Relaxed structures from a DFT study of the intrinsic stacking fault on (111) in a random zinc-blende InP0.75As0.25 alloy

They can include metastable forms and reference structures, such as a clean host or a free molecule. Learned potentials proposed many of the starting structures, and made any amorphous part.

The alloy (18 As, 72 In and 54 P atoms), relaxed in r2SCAN:
144
Lattice="12.6358 -7.2953 0 0 14.5906 0 0 -2.4318 20.652" pbc="T T T"
In 10.57 -6.046 0.395
In 8.47 -2.411 0.448
In 2.098 1.228 0.438
In 6.309 1.214 0.428
In 10.557 1.219 0.414
In 8.412 4.81 0.419
In 0.022 4.862 0.359
In 4.208 4.851 0.443
In 12.586 4.901 0.387
In 4.199 -2.366 0.468
In 2.108 8.455 0.467
In 6.263 8.475 0.49
As 10.521 -6.067 3.02
P 4.218 -2.421 3.03
P 8.393 -2.421 3.011
P 2.136 1.22 3.008
P 6.305 1.215 2.994
P 10.53 1.216 2.977
As 0.024 4.872 2.991
P 4.231 4.864 3.012
P 8.385 4.852 2.982
P 2.123 8.502 3.031
P 6.292 8.51 3.047
As 0.012 12.153 3.012
In 10.485 -1.203 3.822
In 8.42 2.426 3.786
In 8.37 -4.83 3.891
In 2.153 -1.183 3.9
In 6.307 -1.2 3.864
In 0.057 2.408 3.913
In 4.223 2.443 3.861
In 10.469 6.038 3.861
In 2.17 6.096 3.897
In 6.314 6.083 3.875
In 0 9.668 3.875
In 4.201 9.742 3.875
P 6.279 -1.236 6.433
As 10.535 -1.241 6.444
P 4.19 2.434 6.43
As 8.411 2.438 6.411
P 6.292 6.105 6.443
P 0.029 9.723 6.44
P 4.209 9.726 6.44
P 8.401 -4.868 6.459
P 2.133 -1.213 6.463
P 0.037 2.427 6.47
P 2.141 6.073 6.459
As 10.531 6.086 6.485
In 6.303 -3.655 7.295
In 10.539 -3.726 7.309
In 0.064 0.023 7.329
In 4.217 0.019 7.303
In 8.361 -0.03 7.282
In 10.572 3.604 7.346
In 2.115 3.656 7.324
In 6.261 3.685 7.268
In 0.056 7.31 7.279
In 4.208 7.314 7.317
In 8.368 7.312 7.341
In 2.121 10.943 7.286
P 6.301 -3.678 9.856
P 10.547 -3.699 9.872
P 0.02 0.009 9.891
P 4.182 0.004 9.87
As 8.404 -0.002 9.901
P 2.105 3.635 9.893
As 6.299 3.671 9.896
P 10.548 3.667 9.903
As 0.025 7.297 9.906
P 4.219 7.317 9.889
P 8.424 7.309 9.906
P 2.117 10.947 9.851
In 10.544 -6.105 10.748
In 8.427 -2.511 10.676
In 4.212 -2.426 10.675
In 0.029 12.167 10.696
In 12.633 -2.49 10.761
In 2.105 1.217 10.771
In 6.243 1.197 10.793
In 10.534 1.269 10.793
In 4.151 4.909 10.774
In 8.464 4.894 10.771
In 6.319 8.502 10.757
In 2.163 8.556 10.782
P 10.541 -6.094 13.322
As 4.209 -2.419 13.313
As 8.445 -2.446 13.3
P 2.11 1.25 13.349
P 0.025 4.86 13.332
P 4.195 4.872 13.34
P 8.412 4.862 13.346
As 12.627 4.867 13.332
P 6.321 8.471 13.329
P 6.289 1.245 13.356
P 10.531 1.224 13.356
P 2.116 8.493 13.355
In 6.325 -3.706 14.179
In 10.588 -3.677 14.168
In 0.013 0.049 14.219
In 8.406 0.041 14.157
In 12.632 -0.009 14.184
In 4.201 0.051 14.24
In 10.486 3.632 14.224
In 2.113 3.665 14.216
In 6.295 3.67 14.184
In 4.217 7.281 14.197
In 8.44 7.29 14.184
In 2.107 10.898 14.236
As 6.292 -3.664 16.808
As 10.568 -3.658 16.8
P 0.009 0.003 16.791
P 4.182 0.016 16.807
As 8.414 0.029 16.795
P 2.126 3.649 16.792
P 6.291 3.654 16.763
P 10.537 3.657 16.79
P 0.021 7.311 16.762
P 4.211 7.264 16.765
P 8.433 7.268 16.755
P 2.092 10.944 16.798
In 8.407 4.843 17.578
In 12.635 4.874 17.624
In 6.318 8.431 17.617
In 2.13 8.51 17.588
In 10.526 -6.14 17.654
In 4.151 -2.403 17.671
In 8.429 -2.434 17.707
In 2.093 1.229 17.651
In 10.581 1.245 17.652
In 6.257 1.253 17.668
In 0.07 4.908 17.657
In 4.213 4.86 17.653
P 10.544 -6.065 20.211
P 4.197 -2.398 20.236
P 2.12 1.21 20.214
P 6.295 1.204 20.232
P 10.524 1.206 20.214
P 4.197 4.832 20.23
P 0.013 4.865 20.217
As 8.416 4.856 20.206
As 2.099 8.498 20.215
As 6.318 8.508 20.243
P 0.013 12.184 20.193
P 8.435 -2.417 20.266

The alloy (18 As, 72 In and 54 P atoms), relaxed in r2SCAN:
144
Lattice="12.6358 -7.2953 0 0 14.5906 0 2.106 1.2159 20.6523" pbc="T T T"
In 10.57 -6.04 0.395
In 8.472 -2.414 0.447
In 12.663 -2.438 0.362
In 2.101 1.231 0.441
In 6.308 1.214 0.43
In 10.556 1.221 0.414
In 4.207 4.846 0.446
In 8.409 4.807 0.423
In 12.585 4.899 0.39
In 4.202 -2.365 0.465
In 2.107 8.459 0.462
In 6.265 8.482 0.483
P 8.391 -2.425 3.009
As 12.661 -2.428 2.992
P 2.134 1.218 3.011
P 6.303 1.211 2.996
P 10.528 1.214 2.977
P 8.382 4.847 2.984
P 4.23 4.859 3.014
As 12.646 4.854 3.014
P 2.122 8.501 3.027
P 6.291 8.51 3.041
As 10.519 8.523 3.02
P 4.216 12.167 3.028
In 10.485 -1.206 3.82
In 8.419 2.422 3.79
In 12.691 -4.89 3.917
In 6.305 -1.204 3.863
In 4.221 2.439 3.865
In 12.635 2.369 3.877
In 10.466 6.038 3.858
In 2.169 6.096 3.894
In 6.313 6.083 3.871
In 4.201 9.74 3.872
In 8.368 9.759 3.892
In 2.151 13.406 3.899
P 6.279 -1.236 6.432
As 10.537 -1.238 6.442
P 4.191 2.434 6.433
As 8.411 2.438 6.415
P 12.668 2.431 6.441
P 6.296 6.109 6.439
P 4.213 9.729 6.439
P 12.674 -4.862 6.474
P 2.145 6.077 6.457
As 10.531 6.091 6.483
P 8.401 9.727 6.459
P 2.132 13.382 6.463
In 10.537 -3.724 7.311
In 4.218 0.018 7.307
In 8.361 -0.033 7.281
In 12.695 0.016 7.278
In 10.574 3.609 7.341
In 2.118 3.662 7.326
In 6.26 3.688 7.264
In 4.213 7.316 7.315
In 8.369 7.317 7.342
In 12.699 7.323 7.33
In 2.126 10.947 7.284
In 6.304 10.938 7.3
P 2.124 10.95 9.849
P 10.541 -3.703 9.876
P 4.183 -0.001 9.875
As 8.397 -0.015 9.9
As 12.664 -0.003 9.904
P 2.107 3.637 9.895
As 6.292 3.673 9.892
P 10.546 3.672 9.897
P 4.223 7.315 9.886
P 8.423 7.315 9.907
P 12.651 7.307 9.893
P 6.303 10.912 9.862
In 8.426 -2.518 10.7
In 12.668 4.872 10.688
In 4.218 12.162 10.692
In 12.628 -2.499 10.758
In 2.106 1.218 10.764
In 6.244 1.2 10.789
In 10.528 1.266 10.766
In 4.151 4.913 10.786
In 8.457 4.898 10.756
In 6.317 8.503 10.763
In 10.54 8.486 10.763
In 2.168 8.558 10.77
As 8.442 -2.454 13.33
P 12.652 -2.446 13.328
P 10.526 1.223 13.323
P 2.111 1.251 13.34
P 8.402 4.87 13.328
As 12.631 4.865 13.321
P 2.124 8.495 13.34
P 6.316 8.471 13.336
P 10.534 8.493 13.342
As 4.216 12.164 13.334
P 6.293 1.255 13.351
P 4.196 4.882 13.356
In 12.632 -0.004 14.131
In 10.591 -3.682 14.207
In 8.409 0.049 14.151
In 4.205 0.059 14.228
In 10.475 3.633 14.172
In 2.111 3.665 14.21
In 6.301 3.676 14.194
In 4.214 7.292 14.224
In 8.426 7.284 14.199
In 12.656 7.339 14.213
In 2.1 10.889 14.238
In 6.327 10.868 14.223
P 10.549 -3.684 16.77
P 4.197 0.018 16.793
As 8.396 -0.001 16.787
As 12.663 -0.005 16.775
P 2.115 3.644 16.785
P 6.291 3.664 16.775
As 10.517 3.672 16.805
P 4.231 7.296 16.798
P 8.403 7.296 16.774
P 12.657 7.313 16.783
P 6.315 10.899 16.784
P 2.128 10.953 16.799
In 8.427 -2.503 17.594
In 12.638 -2.486 17.647
In 2.108 1.232 17.643
In 4.204 4.87 17.637
In 12.684 4.9 17.648
In 10.523 8.483 17.586
In 4.24 12.168 17.583
In 10.533 1.21 17.716
In 6.26 1.256 17.669
In 8.358 4.894 17.669
In 2.168 8.543 17.664
In 6.32 8.498 17.667
As 8.426 -2.429 20.226
P 12.654 -2.413 20.206
P 2.12 1.242 20.206
P 6.303 1.253 20.234
P 8.398 4.85 20.232
P 4.229 4.855 20.205
P 12.627 4.857 20.212
P 2.117 8.508 20.222
P 6.304 8.477 20.239
As 10.525 8.501 20.213
As 4.207 12.153 20.213
P 10.54 1.229 20.272

The alloy (18 As, 72 In and 54 P atoms), relaxed in r2SCAN:
144
Lattice="12.6358 -7.2953 0 0 14.5906 0 -2.106 1.2159 20.6524" pbc="T T T"
In 10.571 -6.041 0.392
In 8.473 -2.412 0.442
In 2.098 1.231 0.442
In 6.307 1.215 0.435
In 10.558 1.22 0.413
In 4.209 4.846 0.445
In 8.408 4.806 0.428
In 0.025 4.86 0.355
In 12.585 4.897 0.392
In 4.197 -2.366 0.469
In 2.107 8.46 0.46
In 6.264 8.479 0.482
As 10.523 -6.068 3.018
P 4.219 -2.424 3.031
P 8.395 -2.424 3.006
P 2.137 1.219 3.012
P 6.306 1.212 3.001
P 10.532 1.213 2.976
P 8.385 4.846 2.988
As 0.028 4.867 2.987
P 4.233 4.859 3.013
P 2.125 8.502 3.025
P 6.294 8.51 3.041
As 0.013 12.148 3.015
In 10.489 -1.207 3.816
In 8.422 2.421 3.792
In 8.371 -4.832 3.889
In 2.153 -1.185 3.9
In 6.31 -1.204 3.864
In 0.057 2.406 3.915
In 4.223 2.44 3.866
In 10.469 6.037 3.859
In 2.172 6.097 3.892
In 6.315 6.083 3.873
In 0.002 9.663 3.877
In 4.203 9.74 3.874
P 6.279 -1.235 6.434
As 10.535 -1.24 6.438
P 4.186 2.437 6.434
As 8.408 2.437 6.416
P 6.291 6.111 6.441
P 0.029 9.724 6.441
P 4.209 9.731 6.44
P 2.128 -1.21 6.463
P 0.033 2.431 6.472
P 2.141 6.079 6.456
As 10.526 6.088 6.484
P 8.401 9.727 6.457
In 10.537 -3.722 7.312
In 0.058 0.024 7.329
In 4.215 0.018 7.302
In 8.364 -0.034 7.283
In 10.573 3.605 7.344
In 2.111 3.664 7.322
In 6.258 3.69 7.265
In 0.054 7.31 7.279
In 4.209 7.319 7.316
In 8.365 7.318 7.342
In 2.12 10.946 7.287
In 6.304 10.937 7.298
P 10.545 -3.698 9.877
P 0.013 0.008 9.892
P 4.181 -0.003 9.868
As 8.414 -0.015 9.901
P 2.098 3.642 9.89
As 6.298 3.677 9.891
P 10.552 3.666 9.9
As 0.024 7.291 9.906
P 4.222 7.32 9.887
P 8.424 7.317 9.908
P 2.118 10.947 9.851
P 6.308 10.909 9.861
In 8.428 -2.518 10.701
In 4.218 -2.435 10.678
In 0.03 12.167 10.7
In 2.102 1.221 10.751
In 6.252 1.195 10.765
In 10.537 1.269 10.795
In -0.011 4.803 10.776
In 4.146 4.913 10.77
In 8.469 4.9 10.755
In 6.319 8.502 10.773
In 10.542 8.492 10.759
In 2.161 8.552 10.772
P 10.537 -6.084 13.336
As 8.448 -2.453 13.331
As 4.216 -2.434 13.316
P 6.302 1.248 13.321
P 2.103 1.258 13.324
P 4.186 4.88 13.336
P 8.42 4.872 13.327
P 2.111 8.483 13.342
P 6.319 8.47 13.349
As -0.008 12.162 13.338
P 10.536 1.226 13.359
P 0.012 4.858 13.351
In 6.301 3.675 14.13
In 10.587 -3.679 14.229
In 8.407 0.047 14.155
In 0.016 0.056 14.21
In 4.203 0.06 14.174
In 10.477 3.636 14.223
In 2.11 3.664 14.213
In -0.002 7.289 14.199
In 4.205 7.284 14.211
In 8.442 7.287 14.199
In 2.106 10.88 14.225
In 6.329 10.879 14.222
P 10.547 -3.66 16.798
P -0.009 0.02 16.78
As 4.183 -0.001 16.804
As 8.446 0 16.791
P 2.083 3.659 16.788
As 6.311 3.678 16.774
P 10.542 3.666 16.788
P 0.017 7.293 16.782
P 4.189 7.295 16.782
P 8.444 7.306 16.774
P 2.101 10.901 16.785
P 6.323 10.901 16.782
In 10.534 -6.075 17.64
In 8.424 -2.49 17.636
In -0.005 4.872 17.641
In 6.312 8.476 17.589
In 4.208 12.087 17.609
In 0.022 12.172 17.574
In 6.318 1.225 17.717
In 2.045 1.253 17.68
In 10.594 1.253 17.654
In 4.155 4.89 17.666
In 8.466 4.899 17.655
In 2.102 8.496 17.663
P 10.543 -6.058 20.204
As 4.21 -2.428 20.236
P 8.442 -2.414 20.198
P 10.542 1.216 20.215
P 2.089 1.252 20.242
P 4.189 4.848 20.231
P 0.018 4.857 20.207
P 8.413 4.856 20.216
P 2.09 8.476 20.236
As 6.314 8.498 20.215
As -0.008 12.153 20.206
P 6.326 1.235 20.273

The alloy (18 As, 72 In and 54 P atoms), relaxed in r2SCAN:
144
Lattice="12.6358 -7.2953 0 0 14.5906 0 2.106 1.2159 20.6522" pbc="T T T"
In 10.576 -6.035 0.397
In 8.48 -2.41 0.436
In 12.672 -2.439 0.37
In 2.101 1.23 0.444
In 6.316 1.217 0.425
In 10.555 1.22 0.415
In 4.215 4.848 0.442
In 8.413 4.815 0.433
In 12.568 4.895 0.383
In 2.096 8.448 0.462
In 6.264 8.483 0.485
In 4.191 12.219 0.468
P 8.396 -2.42 3
As 12.667 -2.427 2.999
P 2.137 1.219 3.014
P 6.31 1.214 2.992
P 10.53 1.214 2.977
P 4.235 4.86 3.011
P 8.386 4.852 2.992
As 12.641 4.854 3.009
P 2.12 8.497 3.027
P 6.292 8.513 3.042
As 10.524 8.527 3.022
P 4.214 12.166 3.031
In 10.487 -1.205 3.82
In 8.422 2.424 3.791
In 12.695 -4.89 3.922
In 6.308 -1.203 3.858
In 4.226 2.44 3.861
In 12.635 2.37 3.875
In 10.469 6.042 3.865
In 2.175 6.094 3.899
In 6.314 6.086 3.874
In 4.198 9.737 3.873
In 8.37 9.763 3.887
In 2.147 13.404 3.898
P 6.279 -1.235 6.428
As 10.534 -1.241 6.442
P 4.191 2.433 6.429
As 8.408 2.436 6.415
P 12.662 2.427 6.439
P 6.291 6.11 6.442
P 4.206 9.726 6.44
P 12.673 -4.867 6.478
P 2.143 6.074 6.461
As 10.528 6.09 6.488
P 8.399 9.728 6.454
P 2.126 13.378 6.463
In 10.537 -3.725 7.311
In 4.215 0.016 7.3
In 8.361 -0.033 7.285
In 12.692 0.014 7.276
In 10.571 3.606 7.343
In 2.119 3.657 7.326
In 6.259 3.689 7.264
In 4.208 7.316 7.323
In 8.365 7.32 7.339
In 12.696 7.319 7.337
In 2.118 10.943 7.285
In 6.3 10.937 7.293
P 10.548 -3.699 9.875
P 4.186 0 9.868
As 8.41 -0.007 9.905
As 12.665 -0.004 9.903
P 2.115 3.634 9.895
As 6.301 3.678 9.891
P 10.547 3.671 9.899
P 4.22 7.316 9.896
P 8.422 7.323 9.904
P 12.651 7.307 9.9
P 2.115 10.944 9.85
P 6.302 10.916 9.855
In 8.428 -2.515 10.683
In 12.664 4.872 10.693
In 4.21 12.159 10.673
In 12.639 -2.497 10.753
In 2.109 1.214 10.76
In 6.25 1.202 10.772
In 10.542 1.271 10.778
In 4.157 4.91 10.781
In 8.464 4.908 10.753
In 6.316 8.508 10.758
In 10.538 8.491 10.76
In 2.161 8.552 10.779
As 8.44 -2.459 13.303
P 12.668 -2.45 13.316
P 2.109 1.25 13.33
P 10.541 1.232 13.332
P 6.3 1.263 13.324
P 4.205 4.871 13.345
P 8.408 4.875 13.317
As 12.623 4.86 13.323
P 2.113 8.489 13.346
P 6.311 8.482 13.325
P 10.532 8.505 13.332
As 4.197 12.149 13.304
In 6.323 -1.154 14.143
In 10.59 -1.199 14.127
In 8.428 2.445 14.142
In 12.631 -4.862 14.192
In 12.651 2.388 14.224
In 4.204 2.452 14.203
In 2.112 6.068 14.199
In 6.31 6.068 14.189
In 10.477 6.093 14.204
In 4.217 9.669 14.215
In 8.411 9.662 14.203
In 2.094 13.439 14.22
P 12.648 -4.876 16.763
As 6.292 -1.211 16.767
As 10.566 -1.221 16.762
P 4.191 2.448 16.777
P 12.663 2.436 16.795
As 8.424 2.459 16.783
P 2.13 6.076 16.776
P 6.312 6.094 16.77
P 10.522 6.089 16.771
P 4.209 9.692 16.78
P 8.406 9.68 16.767
P 2.076 13.39 16.786
In 8.425 -2.493 17.606
In 12.7 -2.466 17.639
In 2.107 1.221 17.636
In 4.229 4.867 17.631
In 12.616 4.87 17.622
In 2.114 8.497 17.641
In 10.534 8.514 17.585
In 4.148 12.117 17.59
In 6.267 1.25 17.688
In 10.577 1.242 17.691
In 8.415 4.934 17.663
In 6.307 8.501 17.661
As 8.424 -2.425 20.24
P 12.669 -2.409 20.206
P 2.121 1.241 20.207
P 12.61 4.85 20.198
P 4.237 4.855 20.206
P 8.412 4.857 20.233
P 2.108 8.499 20.212
P 6.301 8.479 20.239
As 10.529 8.51 20.218
As 4.189 12.142 20.223
P 6.305 1.249 20.254
P 10.546 1.234 20.256

The alloy (18 As, 72 In and 54 P atoms), relaxed in r2SCAN:
144
Lattice="12.6358 -7.2953 0 0 14.5906 0 -2.106 1.2159 20.6519" pbc="T T T"
In 10.572 -6.039 0.396
In 8.465 -2.409 0.432
In 2.112 1.218 0.443
In 6.308 1.215 0.436
In 10.548 1.225 0.408
In 4.225 4.842 0.44
In 8.405 4.815 0.438
In 0.036 4.852 0.357
In 12.579 4.899 0.387
In 4.189 -2.369 0.478
In 2.105 8.459 0.464
In 6.259 8.484 0.482
As 10.522 -6.066 3.021
P 4.213 -2.423 3.038
P 8.39 -2.42 2.997
P 2.14 1.214 3.013
P 6.305 1.213 3
P 10.525 1.215 2.972
As 0.03 4.866 2.99
P 4.239 4.859 3.01
P 8.382 4.851 2.996
P 2.123 8.502 3.029
P 6.29 8.514 3.041
As 0.008 12.149 3.012
In 10.486 -1.207 3.811
In 8.42 2.423 3.793
In 8.369 -4.827 3.885
In 2.147 -1.187 3.907
In 6.307 -1.203 3.863
In 0.06 2.404 3.914
In 4.224 2.441 3.865
In 10.469 6.04 3.864
In 2.176 6.094 3.891
In 6.313 6.088 3.878
In -0.003 9.664 3.873
In 4.2 9.739 3.878
P 6.282 -1.236 6.433
As 10.536 -1.241 6.435
P 4.193 2.434 6.432
As 8.412 2.436 6.417
P 6.294 6.11 6.445
P 0.029 9.722 6.437
P 4.21 9.726 6.444
P 2.13 -1.212 6.469
P 0.04 2.428 6.472
P 2.147 6.075 6.455
As 10.531 6.089 6.488
P 8.403 9.728 6.453
In 10.541 -3.724 7.308
In 0.062 0.025 7.337
In 4.219 0.017 7.302
In 8.365 -0.034 7.286
In 10.575 3.605 7.344
In 2.119 3.659 7.322
In 6.262 3.689 7.267
In 0.058 7.307 7.272
In 4.211 7.315 7.323
In 8.368 7.32 7.34
In 2.119 10.942 7.287
In 6.305 10.936 7.295
P 10.545 -3.698 9.873
P 0.011 0.012 9.9
P 4.182 0.001 9.869
As 8.406 -0.007 9.906
P 2.108 3.636 9.891
As 6.298 3.677 9.894
P 10.545 3.669 9.9
As 0.024 7.288 9.899
P 4.221 7.316 9.897
P 8.419 7.324 9.905
P 2.11 10.944 9.852
P 6.301 10.914 9.857
In 8.427 -2.514 10.685
In 4.209 -2.431 10.669
In 0.024 12.168 10.697
In 2.106 1.217 10.757
In 6.245 1.202 10.777
In 10.539 1.268 10.779
In -0.002 4.798 10.757
In 4.152 4.907 10.778
In 8.464 4.908 10.751
In 2.158 8.549 10.77
In 6.316 8.509 10.767
In 10.536 8.493 10.757
P 10.534 -6.081 13.329
As 8.444 -2.456 13.305
P 10.54 1.226 13.333
P 2.109 1.256 13.326
P 6.299 1.26 13.331
P 0.031 4.842 13.321
P 4.2 4.865 13.341
P 8.413 4.877 13.314
P 2.114 8.483 13.334
P 6.316 8.487 13.336
As -0.015 12.158 13.327
As 4.205 12.152 13.298
In 10.592 -1.203 14.142
In 8.428 2.446 14.138
In 6.329 -1.156 14.155
In 2.101 -1.147 14.204
In -0.005 2.429 14.199
In 4.203 2.451 14.213
In 2.112 6.067 14.199
In 6.306 6.062 14.175
In 10.474 6.104 14.208
In 0.018 9.677 14.21
In 4.207 9.673 14.205
In 8.424 9.67 14.213
P 2.085 -1.194 16.765
As 6.295 -1.215 16.782
As 10.574 -1.229 16.779
P 0.014 2.411 16.772
P 4.185 2.445 16.791
As 8.423 2.46 16.777
P 2.127 6.078 16.777
P 6.301 6.083 16.75
P 10.519 6.104 16.777
P 0.035 9.723 16.777
P 4.186 9.7 16.768
P 8.427 9.692 16.78
In 10.545 -6.071 17.637
In 8.427 -2.483 17.647
In 4.218 4.869 17.64
In 8.41 4.938 17.648
In 6.299 8.505 17.583
In 4.14 12.12 17.596
In -0.008 12.164 17.567
In 2.102 1.211 17.655
In 10.583 1.249 17.672
In 6.27 1.252 17.693
In 0.079 4.817 17.654
In 2.107 8.49 17.66
P 10.548 -6.053 20.207
P 8.444 -2.411 20.212
P 2.102 1.24 20.229
P 10.537 1.213 20.234
P 0.036 4.843 20.221
P 4.205 4.845 20.218
P 8.4 4.865 20.217
P 2.089 8.475 20.238
As 6.311 8.506 20.217
As -0.015 12.15 20.206
As 4.197 12.166 20.232
P 6.319 1.238 20.258

The alloy (18 As, 72 In and 54 P atoms), relaxed in r2SCAN:
144
Lattice="12.6358 -7.2953 0 0 14.5906 0 0 -2.4318 20.6523" pbc="T T T"
In 10.574 -6.03 0.388
In 8.472 -2.413 0.45
In 2.1 1.219 0.433
In 6.31 1.199 0.416
In 10.556 1.207 0.403
In 8.408 4.82 0.429
In 0.032 4.853 0.374
In 4.211 4.852 0.445
In 12.581 4.901 0.391
In 4.193 -2.375 0.483
In 2.106 8.45 0.463
In 6.259 8.492 0.484
As 10.524 -6.063 3.015
P 4.215 -2.426 3.042
P 8.393 -2.423 3.01
P 2.138 1.214 3.005
P 6.307 1.207 2.985
P 10.528 1.208 2.968
As 0.029 4.865 3.003
P 4.233 4.862 3.013
P 8.384 4.854 2.991
P 2.122 8.498 3.028
P 6.289 8.515 3.042
As 0.01 12.15 3.015
In 10.486 -1.206 3.823
In 8.42 2.422 3.781
In 8.371 -4.832 3.888
In 2.149 -1.185 3.905
In 6.308 -1.203 3.865
In 0.061 2.401 3.918
In 4.225 2.438 3.855
In 12.633 2.367 3.87
In 10.469 6.043 3.86
In 2.173 6.095 3.9
In 6.313 6.088 3.875
In 4.197 9.737 3.88
P 6.28 -1.232 6.434
As 10.535 -1.237 6.444
P 4.192 2.436 6.424
As 8.411 2.439 6.407
P 6.292 6.112 6.443
P 0.027 9.724 6.436
P 4.208 9.728 6.445
P 8.401 -4.861 6.455
P 2.128 -1.209 6.468
P 0.038 2.43 6.475
P 2.145 6.076 6.462
As 10.529 6.093 6.486
In 6.303 -3.652 7.294
In 10.539 -3.723 7.31
In 0.061 0.027 7.338
In 4.216 0.021 7.301
In 8.362 -0.028 7.287
In 10.572 3.608 7.34
In 2.119 3.658 7.323
In 6.262 3.689 7.262
In 0.058 7.311 7.277
In 4.21 7.318 7.326
In 8.367 7.321 7.34
In 2.118 10.944 7.286
P 6.301 -3.677 9.855
P 10.544 -3.7 9.874
P 0.013 0.01 9.901
P 4.182 0.001 9.868
As 8.407 -0.008 9.907
P 2.11 3.628 9.891
As 6.303 3.67 9.89
P 10.547 3.667 9.898
As 0.03 7.286 9.903
P 4.221 7.314 9.898
P 8.421 7.32 9.905
P 2.113 10.941 9.851
In 8.425 -2.515 10.685
In 4.21 -2.43 10.666
In 0.027 12.166 10.692
In 10.537 -6.1 10.758
In 2.106 1.212 10.766
In 6.245 1.196 10.779
In 10.543 1.266 10.777
In -0.001 4.794 10.754
In 4.156 4.902 10.769
In 8.465 4.905 10.752
In 2.16 8.549 10.78
In 6.318 8.509 10.763
P 10.535 -6.078 13.33
As 8.439 -2.454 13.306
As 4.204 -2.432 13.296
P 2.108 1.25 13.338
P 10.541 1.226 13.33
P 6.295 1.253 13.333
P 0.027 4.84 13.318
P 4.201 4.863 13.329
P 8.414 4.879 13.316
As 12.627 4.867 13.322
P 2.114 8.491 13.346
P 6.317 8.493 13.331
In 10.588 -1.203 14.139
In 8.425 2.441 14.127
In 8.423 -4.918 14.213
In 12.632 -4.865 14.206
In 2.103 -1.154 14.224
In 6.325 -1.161 14.172
In 4.204 2.453 14.211
In 2.112 6.062 14.183
In 6.3 6.067 14.164
In 10.484 6.105 14.203
In 0.009 9.688 14.215
In 4.215 9.685 14.204
P 6.289 6.092 16.738
P 8.424 -4.897 16.781
P 2.092 -1.206 16.79
As 6.295 -1.225 16.804
As 10.564 -1.231 16.777
P 0.016 2.414 16.781
P 4.19 2.451 16.787
As 8.418 2.455 16.761
P 2.129 6.066 16.757
P 10.534 6.107 16.771
P 0.019 9.738 16.784
P 4.202 9.717 16.766
In 10.539 -6.07 17.633
In 2.113 1.209 17.646
In 0.074 4.829 17.649
In 4.218 4.872 17.646
In 8.408 4.944 17.59
In 12.628 4.877 17.617
In 2.113 8.49 17.586
In 6.302 8.505 17.593
In 4.145 -2.471 17.66
In 8.431 -2.491 17.676
In 10.57 1.243 17.671
In 6.268 1.25 17.688
P 10.552 -6.047 20.202
P 4.194 -2.417 20.233
P 8.436 -2.43 20.246
P 2.129 1.204 20.217
P 10.514 1.205 20.233
P 0.017 4.847 20.217
P 4.2 4.834 20.228
As 8.416 4.872 20.221
As 2.093 8.496 20.221
As 6.314 8.525 20.23
P 0.009 12.183 20.193
P 6.298 1.201 20.252
